Relaxed structures: Pm-3m SrZrO3(110) on Fd-3m Ge(110)

1 cell of SrZrO3(110) on 1 of Ge(110), with [001] along [1-10]; the film is strained by −3.4% and −3.4% in the plane and +2.5% along its normal. The learned potential PET-MAD placed the film on the substrate, for up to three pairs of terminations. DFT then relaxed up to 6 Å on each side of the interface, with the rest of the substrate held and the rest of the film rigid, and the same atoms of each slab alone.

The interface (22 Ge, 2 H, 21 O, 7 Sr and 7 Zr atoms), relaxed in r2SCAN+rVV10:
59
Lattice="4.0008 0 0 0 5.658 0 0 0 56" pbc="T T F"
H 0.011 1.942 6.609
H 2.002 5.136 6.605
Ge 0.004 2.852 7.851
Ge 2.004 4.229 7.851
Ge 2.004 0.001 9.822
Ge 0.004 1.418 9.822
Ge 0.002 2.829 11.825
Ge 2.003 4.246 11.824
Ge 2 0 13.825
Ge 0 1.415 13.825
Ge 0 2.829 15.826
Ge 2 4.244 15.826
Ge 2 0 17.826
Ge 0 1.415 17.826
Ge 0 2.829 19.826
Ge 2 4.244 19.826
Ge 2 0 21.827
Ge 0 1.415 21.827
Ge 0.001 2.836 23.822
Ge 2.002 4.251 23.834
Ge 0.002 1.389 25.797
Ge 2.002 5.643 25.854
Ge 0.001 2.973 27.663
Ge 2.001 4.421 27.976
O 0.003 2.08 29.343
Sr 2.004 0.912 30.354
Zr 0.004 3.613 30.739
O 2.005 3.471 31.095
O 0.004 5.515 31.454
O 0.004 2.487 32.433
Zr 0.004 0.658 33.412
O 2.005 0.37 33.462
Sr 2.005 3.435 33.705
O 0.004 2 34.982
O 0.004 4.829 34.982
Sr 2.005 0.586 36.483
Zr 0.004 3.414 36.483
O 2.005 3.414 36.483
O 0.004 2 37.984
O 0.004 4.829 37.984
Zr 0.004 0.586 39.486
O 2.005 0.586 39.486
Sr 2.005 3.414 39.486
O 0.004 2 40.987
O 0.004 4.829 40.987
Sr 2.005 0.586 42.488
Zr 0.004 3.414 42.488
O 2.005 3.414 42.488
O 0.004 2 43.989
O 0.004 4.829 43.989
Sr 2.005 3.328 45.314
Zr 0.005 0.554 45.543
O 2.005 0.662 45.492
O 0.008 2.332 46.713
O 0.004 5.022 47.183
Sr 2.004 0.476 48.444
Zr 0.007 3.217 48.495
O 2.007 3.696 48.823
O 0.005 1.505 49.377

The strained slab of Pm-3m SrZrO3(110) alone (21 O, 7 Sr and 7 Zr atoms), relaxed in r2SCAN+rVV10:
35
Lattice="4.0008 0 0 0 5.658 0 0 0 33.6" pbc="T T F"
O 0.007 1.521 6.915
O 2.007 3.717 7.457
Sr 2.007 0.489 7.839
Zr 0.007 3.236 7.782
O 0.007 5.022 9.116
O 0.007 2.341 9.565
Zr 0.006 0.576 10.747
O 2.007 0.685 10.794
Sr 2.007 3.354 10.953
O 0.006 2.022 12.296
O 0.006 4.851 12.296
Sr 2.007 0.608 13.797
Zr 0.006 3.437 13.797
O 2.007 3.437 13.797
O 0.006 2.022 15.298
O 0.006 4.851 15.298
Zr 0.006 0.608 16.799
O 2.007 0.608 16.799
Sr 2.007 3.437 16.799
O 0.006 2.022 18.3
O 0.006 4.851 18.3
Sr 2.007 0.608 19.801
Zr 0.006 3.437 19.801
O 2.007 3.437 19.801
O 0.006 2.022 21.302
O 0.006 4.851 21.302
Sr 2.007 3.35 22.628
O 2.007 0.684 22.805
Zr 0.007 0.576 22.856
O 0.01 2.354 24.026
O 0.006 5.044 24.496
Sr 2.006 0.498 25.757
Zr 0.009 3.24 25.808
O 2.009 3.719 26.136
O 0.007 1.527 26.691
